Relaxed structures from a DFT study of a free-standing 0.98 nm diameter [111] nanowire of Ta (Im-3m); 12 atoms per repeat

They can include metastable forms, forms that only their symmetry keeps from distorting, and reference structures, such as a clean host or a free molecule. Many lattices were held, and may come from another functional.

A wire (12 Ta atoms), relaxed in PBEsol:
12
Lattice="2.8655 0 0 0 19.3 0 0 -9.65 16.7143" pbc="T F F"
Ta 0.971 3.569 4.71
Ta 1.894 6.081 4.71
Ta 1.91 2.177 6.829
Ta 0.955 7.473 6.829
Ta 0 4.825 6.867
Ta 2.85 1.038 9.093
Ta 0.955 3.534 9.102
Ta 1.91 6.116 9.102
Ta 0.016 8.612 9.093
Ta 1.926 2.294 11.268
Ta 0.939 7.356 11.268
Ta 0 4.825 11.414

A wire (12 Ta atoms), relaxed in r2SCAN:
12
Lattice="2.8655 0 0 0 19.3 0 0 -9.65 16.7143" pbc="T F F"
Ta 0.98 3.56 4.678
Ta 1.885 6.09 4.678
Ta 1.91 2.158 6.817
Ta 0.955 7.492 6.817
Ta 0 4.825 6.853
Ta 2.841 1.006 9.101
Ta 0.955 3.523 9.109
Ta 1.91 6.127 9.109
Ta 0.025 8.644 9.101
Ta 1.936 2.271 11.292
Ta 0.93 7.379 11.292
Ta 0 4.825 11.437

A wire (12 Ta atoms, net moment 2.7 μB), relaxed in r2SCAN:
12
Lattice="2.8655 0 0 0 19.3 0 0 -9.65 16.7143" pbc="T F F"
Ta 0.974 3.558 4.671
Ta 1.892 6.092 4.671
Ta 1.911 2.16 6.819
Ta 0.955 7.49 6.818
Ta 0 4.825 6.852
Ta 2.848 0.999 9.103
Ta 0.955 3.522 9.11
Ta 1.91 6.128 9.11
Ta 0.018 8.651 9.103
Ta 1.929 2.267 11.297
Ta 0.936 7.383 11.297
Ta 0 4.825 11.434
